Relaxed structures from a DFT study of an adatom of Au on free-standing monolayer PdSe2 (pentagonal)

They can include metastable forms and reference structures, such as a clean host or a free molecule. Learned potentials proposed many of the starting structures, and made any amorphous part.

A slab (AuPd24Se48, charge -1), relaxed in HSE06:
73
Lattice="17.0428 11.6918 0 -17.0428 11.6918 0 0 0 17" pbc="T T F"
Se -1.713 1.649 6.6
Se -2.965 4.455 7.168
Se -1.261 7.311 7.435
Se -6.996 7.291 7.594
Se -2.862 10.23 7.623
Se 10.083 13.06 7.619
Se 8.426 16.02 7.643
Se 2.835 4.247 7.696
Se 4.433 7.216 7.718
Se 8.524 10.148 7.728
Se 2.84 10.154 7.71
Pd -0.778 3.673 7.815
Se 10.133 7.254 7.803
Se -8.571 10.181 7.775
Se -6.939 13.12 7.761
Se -1.229 13.129 7.78
Se 4.428 13.086 7.803
Se -8.525 16.01 7.792
Se -12.654 13.018 7.874
Se 2.832 16 7.92
Se -2.789 16.073 7.912
Se 14.448 10.183 7.993
Se 4.414 18.931 8.042
Pd -3.487 6.607 8.143
Pd 13.507 12.459 8.103
Pd 10.694 15.344 8.2
Se -1.154 19.004 8.161
Pd 2.178 6.503 8.326
Pd -0.648 9.482 8.325
Se -14.221 10.067 8.277
Pd -6.317 9.495 8.386
Pd 7.893 12.379 8.444
Au -0.628 0.7 8.502
Pd 5.03 3.59 8.528
Pd -9.146 6.548 8.483
Pd 7.896 6.548 8.505
Pd 5.049 9.45 8.467
Pd 10.762 9.506 8.477
Pd -9.143 12.409 8.544
Pd -3.461 12.426 8.46
Pd 2.212 12.362 8.519
Pd -6.298 15.339 8.53
Pd 5.067 15.294 8.585
Se -4.074 3.031 8.712
Pd -0.602 15.307 8.656
Pd -3.428 18.286 8.675
Se -0.098 5.787 8.834
Pd -11.944 9.444 8.778
Pd 2.238 18.18 8.834
Se -5.667 5.86 8.928
Pd -14.761 12.33 8.889
Se 1.343 2.913 9.012
Se 1.537 8.718 9.078
Se -4.083 8.788 9.05
Se 11.402 11.773 9.122
Se 5.659 5.841 9.206
Se 7.273 8.78 9.213
Se -5.677 11.7 9.176
Se -0.022 11.661 9.198
Se 5.688 11.673 9.226
Se 7.32 14.611 9.199
Pd -0.47 21.113 9.182
Se -9.674 8.767 9.327
Se -9.774 14.637 9.273
Se -4.088 14.632 9.279
Se -5.682 17.57 9.288
Se -4.086 20.541 9.31
Se -11.331 11.725 9.369
Se 1.614 14.559 9.352
Se 5.746 17.498 9.372
Se 0.014 17.475 9.55
Se 1.719 20.329 9.82
Se -16.578 11.445 10.4

A slab (AuPd24Se48, charge -2, net moment 1 μB), relaxed in r2SCAN+rVV10:
73
Lattice="16.9274 11.692 0 -16.9274 11.692 0 0 0 18" pbc="T T F"
Se -1.624 1.549 6.985
Se -2.977 4.455 7.481
Se -1.247 7.332 7.736
Se -6.973 7.304 8.003
Se -2.857 10.27 8.029
Se 10.014 13.066 8.021
Pd -0.78 3.654 8.141
Se 2.833 4.229 8.094
Se 4.431 7.217 8.12
Se 2.829 10.164 8.129
Se 8.326 16.031 8.07
Se 8.47 10.145 8.162
Se 10.089 7.246 8.307
Se -8.554 10.19 8.266
Se -6.897 13.132 8.254
Se 4.409 13.107 8.291
Se -1.202 13.165 8.281
Se -8.478 16.008 8.292
Se -12.574 12.999 8.423
Pd -3.474 6.61 8.472
Se 2.804 16.022 8.51
Se -2.765 16.106 8.499
Se 14.41 10.202 8.606
Pd 13.439 12.464 8.564
Pd 10.611 15.354 8.604
Se 4.384 18.926 8.625
Pd 2.168 6.492 8.696
Pd -0.65 9.477 8.713
Pd -6.285 9.494 8.828
Se -1.123 19.019 8.83
Pd 5.023 9.447 8.915
Se -14.138 10.048 8.885
Pd 7.846 12.377 8.897
Au -0.621 0.703 9.004
Pd 4.992 3.585 9.035
Pd -9.083 6.547 8.979
Pd 7.843 6.548 8.999
Pd 10.695 9.511 8.962
Pd 2.199 12.347 9.012
Pd -3.438 12.441 8.952
Se -4.031 3.051 9.1
Pd -9.085 12.411 9.079
Pd -6.262 15.34 9.069
Pd 5.045 15.294 9.132
Se -0.119 5.772 9.158
Se -5.625 5.864 9.339
Pd -0.59 15.311 9.256
Pd -3.409 18.296 9.296
Se 1.278 2.894 9.4
Pd -11.85 9.433 9.368
Pd -14.678 12.324 9.432
Se 1.524 8.686 9.48
Se -4.043 8.768 9.45
Pd 2.236 18.177 9.496
Se 11.332 11.791 9.568
Se 5.598 5.849 9.691
Se 7.237 8.782 9.701
Se -0.038 11.626 9.683
Se -5.647 11.679 9.673
Se 5.656 11.659 9.72
Se 7.313 14.6 9.699
Se -9.708 14.639 9.828
Se -4.066 14.62 9.846
Se -9.564 8.755 9.892
Se 1.619 14.519 9.932
Se -5.669 17.566 9.874
Se -4.074 20.557 9.908
Pd -0.456 21.132 9.855
Se -11.25 11.718 9.96
Se 5.734 17.484 9.957
Se 0.013 17.452 10.238
Se 1.744 20.327 10.502
Se -16.537 11.542 11.015

A slab (AuPd24Se48, net moment 1 μB), relaxed in HSE06:
73
Lattice="17.0428 11.6918 0 -17.0428 11.6918 0 0 0 17" pbc="T T F"
Se -1.25 1.406 6.809
Se -2.831 4.322 6.811
Se 2.853 4.311 6.841
Se -6.902 7.239 6.812
Se -1.222 7.241 6.824
Se 4.457 7.235 6.841
Se 10.14 7.241 6.845
Se -14.18 10.162 6.773
Se -8.503 10.164 6.808
Se -2.824 10.165 6.827
Se 2.857 10.157 6.84
Se 8.539 10.159 6.846
Se -12.593 13.088 6.826
Se -6.903 13.089 6.827
Se -1.22 13.088 6.843
Se 4.458 13.076 6.84
Se 10.139 13.078 6.839
Se -8.504 16.009 6.836
Se -2.821 16.01 6.846
Se 2.854 15.99 6.838
Se 8.536 16.003 6.82
Se 4.461 18.918 6.806
Se 14.23 10.166 6.87
Se -1.215 18.936 6.861
Pd -0.615 3.629 7.544
Pd -9.123 6.547 7.548
Pd -11.962 9.465 7.527
Pd 5.075 3.622 7.575
Pd 2.234 6.544 7.574
Pd 7.918 6.546 7.58
Pd -3.445 6.551 7.556
Pd -6.285 9.472 7.553
Pd -0.606 9.471 7.568
Pd 5.077 9.467 7.58
Pd 10.759 9.472 7.587
Pd -14.802 12.385 7.584
Pd -9.126 12.393 7.554
Pd -3.443 12.395 7.569
Pd 2.236 12.387 7.58
Pd 7.918 12.391 7.577
Pd 13.592 12.403 7.578
Pd -6.284 15.318 7.573
Pd -0.602 15.317 7.589
Pd 5.079 15.309 7.568
Pd 10.756 15.317 7.56
Pd -3.44 18.241 7.587
Pd 2.256 18.221 7.597
Pd -0.603 21.168 7.619
Se -4.064 2.945 8.296
Se 1.6 2.926 8.304
Se -5.665 5.858 8.29
Se 0.011 5.855 8.3
Se 5.697 5.853 8.314
Se -9.747 8.78 8.278
Se -4.067 8.782 8.297
Se 1.612 8.775 8.31
Se 7.298 8.777 8.319
Se -11.347 11.694 8.281
Se -5.666 11.701 8.297
Se 0.015 11.699 8.315
Se 5.698 11.698 8.318
Se 11.374 11.706 8.326
Se -9.745 14.62 8.304
Se -4.065 14.625 8.313
Se 1.618 14.617 8.321
Se 7.301 14.627 8.304
Se -5.663 17.548 8.316
Se 0.022 17.546 8.333
Se 5.703 17.547 8.289
Se -4.065 20.471 8.33
Se 1.638 20.484 8.286
Se 0.026 0.017 8.386
Au 1.689 22.204 10.227

A slab (AuPd24Se48, charge +1), relaxed in rev-vdW-DF2:
73
Lattice="17.0348 11.7633 0 -17.0348 11.7633 0 0 0 18" pbc="T T F"
Se -14.284 10.188 7.526
Se 4.432 18.936 7.798
Se -1.303 1.423 7.934
Se -12.554 13.232 7.872
Se 2.859 4.389 7.967
Se 8.521 16.1 8.019
Se -2.864 4.373 8.051
Se -6.886 7.311 8.064
Se -1.246 7.319 8.132
Se 4.458 7.305 8.126
Se -8.486 10.297 8.124
Se 4.422 13.141 8.108
Se 10.124 13.145 8.095
Se 2.766 16.075 8.107
Se 2.816 10.229 8.164
Se 8.519 10.204 8.189
Se 14.169 10.193 8.17
Se -2.855 10.261 8.249
Se 10.127 7.27 8.289
Se -1.249 13.192 8.336
Se -8.514 16.096 8.313
Se -1.226 19.033 8.266
Pd -12.017 9.466 8.411
Se -6.929 13.185 8.375
Se -2.852 16.102 8.363
Pd -14.815 12.449 8.483
Pd -0.622 3.641 8.733
Pd -9.143 6.589 8.726
Pd 5.042 3.649 8.829
Pd 2.218 6.582 8.844
Pd 5.034 15.403 8.799
Pd 10.732 15.405 8.827
Pd 2.267 18.354 8.845
Pd -3.469 6.592 8.886
Pd 5.051 9.536 8.93
Pd 7.894 12.466 8.881
Pd 13.568 12.469 8.852
Pd -0.608 21.326 8.892
Pd 7.882 6.581 9.021
Pd -6.309 9.523 8.955
Pd -0.623 9.529 8.979
Pd 10.742 9.53 8.997
Pd -9.173 12.473 9.044
Pd 2.215 12.464 8.961
Pd -3.475 12.475 9.098
Pd -6.306 15.412 9.147
Pd -0.604 15.426 9.094
Pd -3.447 18.355 9.091
Se 0.025 0.077 9.43
Se 1.629 2.891 9.407
Se -9.87 8.811 9.429
Se -11.523 11.671 9.414
Se 1.708 20.693 9.415
Se 5.653 17.673 9.46
Se -4.072 2.954 9.596
Se -0.003 5.846 9.595
Se -5.708 5.878 9.614
Se 7.266 14.729 9.57
Se 5.621 5.877 9.692
Se -4.088 8.8 9.731
Se 1.612 8.796 9.695
Se 7.263 8.836 9.741
Se 5.669 11.786 9.676
Se 11.35 11.799 9.687
Se 0.017 11.748 9.806
Se -9.833 14.708 9.795
Se 1.648 14.711 9.762
Se 0.081 17.686 9.793
Se -4.063 20.621 9.791
Se -5.695 11.722 9.852
Se -4.075 14.705 9.914
Se -5.679 17.668 9.864
Au -13.668 10.582 10.474

A slab (AuPd24Se48, net moment 1 μB), relaxed in rev-vdW-DF2:
73
Lattice="17.0348 11.7633 0 -17.0348 11.7633 0 0 0 18" pbc="T T F"
Se -1.68 1.701 7.082
Se -2.996 4.499 7.673
Se -1.274 7.375 7.902
Se 2.832 4.297 8.1
Se -6.979 7.337 8.09
Se -2.873 10.303 8.103
Se 10.11 13.159 8.098
Se 8.442 16.122 8.139
Se 4.43 7.271 8.159
Se 2.837 10.22 8.163
Se 8.535 10.211 8.207
Se -8.574 10.251 8.245
Se -6.94 13.201 8.244
Se -8.525 16.113 8.243
Pd -0.777 3.712 8.314
Se 10.144 7.31 8.287
Se -12.676 13.088 8.333
Se -1.225 13.212 8.252
Se 4.44 13.167 8.252
Se 2.825 16.091 8.375
Se -2.795 16.17 8.38
Se 14.437 10.218 8.507
Se 4.425 19.033 8.459
Se -1.122 19.106 8.624
Pd -3.493 6.658 8.681
Se -14.249 10.127 8.674
Pd 13.584 12.523 8.672
Pd 2.165 6.546 8.807
Pd -0.647 9.543 8.828
Pd 10.711 15.438 8.759
Pd -6.318 9.554 8.909
Pd 7.912 12.452 8.947
Au -0.625 0.703 9.003
Pd 5.011 3.605 8.988
Pd -9.141 6.587 8.99
Pd 7.894 6.587 8.994
Pd 5.053 9.506 8.952
Pd 10.776 9.568 9.002
Pd 2.217 12.432 9.01
Pd -9.16 12.485 9.037
Pd -3.465 12.504 8.975
Pd -6.3 15.43 9.035
Pd 5.07 15.383 9.073
Pd -11.959 9.499 9.226
Pd -0.6 15.394 9.159
Pd -3.413 18.391 9.182
Se -4.035 3.047 9.316
Pd -14.832 12.414 9.32
Pd 2.245 18.278 9.306
Se -0.126 5.832 9.367
Se 1.351 2.956 9.484
Se -5.674 5.904 9.525
Se -4.073 8.846 9.61
Se 1.548 8.768 9.608
Se 5.644 5.864 9.702
Se 7.277 8.824 9.745
Se -0.022 11.726 9.733
Se 5.692 11.736 9.74
Se -5.688 11.769 9.731
Se 11.426 11.849 9.657
Se 7.327 14.687 9.737
Pd -0.469 21.224 9.681
Se -9.689 8.814 9.842
Se -9.782 14.725 9.781
Se -4.085 14.716 9.823
Se -5.677 17.666 9.829
Se -11.357 11.776 9.888
Se 1.626 14.633 9.882
Se 5.732 17.599 9.891
Se -4.08 20.64 9.89
Se 0.027 17.561 10.086
Se 1.75 20.436 10.317
Se -16.597 11.469 10.918

A slab (AuPd24Se48, charge -1), relaxed in rev-vdW-DF2:
73
Lattice="17.0348 11.7633 0 -17.0348 11.7633 0 0 0 18" pbc="T T F"
Se -1.718 1.637 7.057
Se -2.989 4.486 7.639
Se -1.267 7.371 7.878
Se 2.833 4.282 8.122
Se -6.99 7.335 8.091
Se -2.87 10.306 8.093
Se 10.089 13.149 8.134
Se 4.437 7.274 8.178
Se -8.577 10.245 8.247
Se 2.835 10.228 8.198
Se 8.521 10.221 8.231
Se -6.93 13.206 8.229
Se 8.417 16.12 8.161
Pd -0.783 3.682 8.28
Se 10.14 7.311 8.292
Se -12.658 13.099 8.316
Se -1.217 13.223 8.279
Se 4.433 13.174 8.318
Se -8.522 16.117 8.253
Se 2.823 16.099 8.443
Se -2.783 16.185 8.413
Se 14.461 10.249 8.507
Se 4.413 19.041 8.529
Pd -3.488 6.65 8.648
Se -14.235 10.126 8.731
Pd 13.517 12.531 8.656
Se -1.136 19.135 8.692
Pd 2.173 6.54 8.799
Pd -0.652 9.538 8.823
Pd 10.695 15.439 8.752
Pd -6.316 9.552 8.897
Au -0.622 0.705 8.996
Pd 5.02 3.609 9.004
Pd -9.143 6.588 9.018
Pd 7.893 6.588 9.008
Pd 5.047 9.507 8.986
Pd 10.765 9.567 9.009
Pd -9.143 12.484 9.034
Pd -3.46 12.505 8.973
Pd 7.894 12.455 8.991
Pd -6.296 15.432 9.037
Pd 2.21 12.433 9.059
Pd 5.066 15.386 9.137
Pd -0.599 15.4 9.204
Pd -3.422 18.398 9.215
Se -4.047 3.047 9.284
Se -0.113 5.801 9.319
Pd -11.945 9.5 9.273
Pd -14.767 12.408 9.349
Pd 2.237 18.289 9.378
Se 1.322 2.925 9.493
Se -5.661 5.895 9.501
Se -4.072 8.838 9.589
Se 1.533 8.751 9.61
Se 5.644 5.864 9.723
Se -5.684 11.766 9.714
Se 11.411 11.84 9.697
Pd -0.469 21.259 9.725
Se 7.274 8.82 9.765
Se -0.033 11.714 9.753
Se 5.682 11.731 9.799
Se -9.772 14.72 9.788
Se -4.086 14.713 9.829
Se 7.328 14.692 9.785
Se -5.686 17.667 9.839
Se -9.668 8.82 9.872
Se -11.341 11.792 9.885
Se 1.619 14.633 9.939
Se 5.739 17.603 9.943
Se -4.08 20.659 9.886
Se 0.014 17.571 10.143
Se 1.735 20.456 10.377
Se -16.572 11.541 10.943
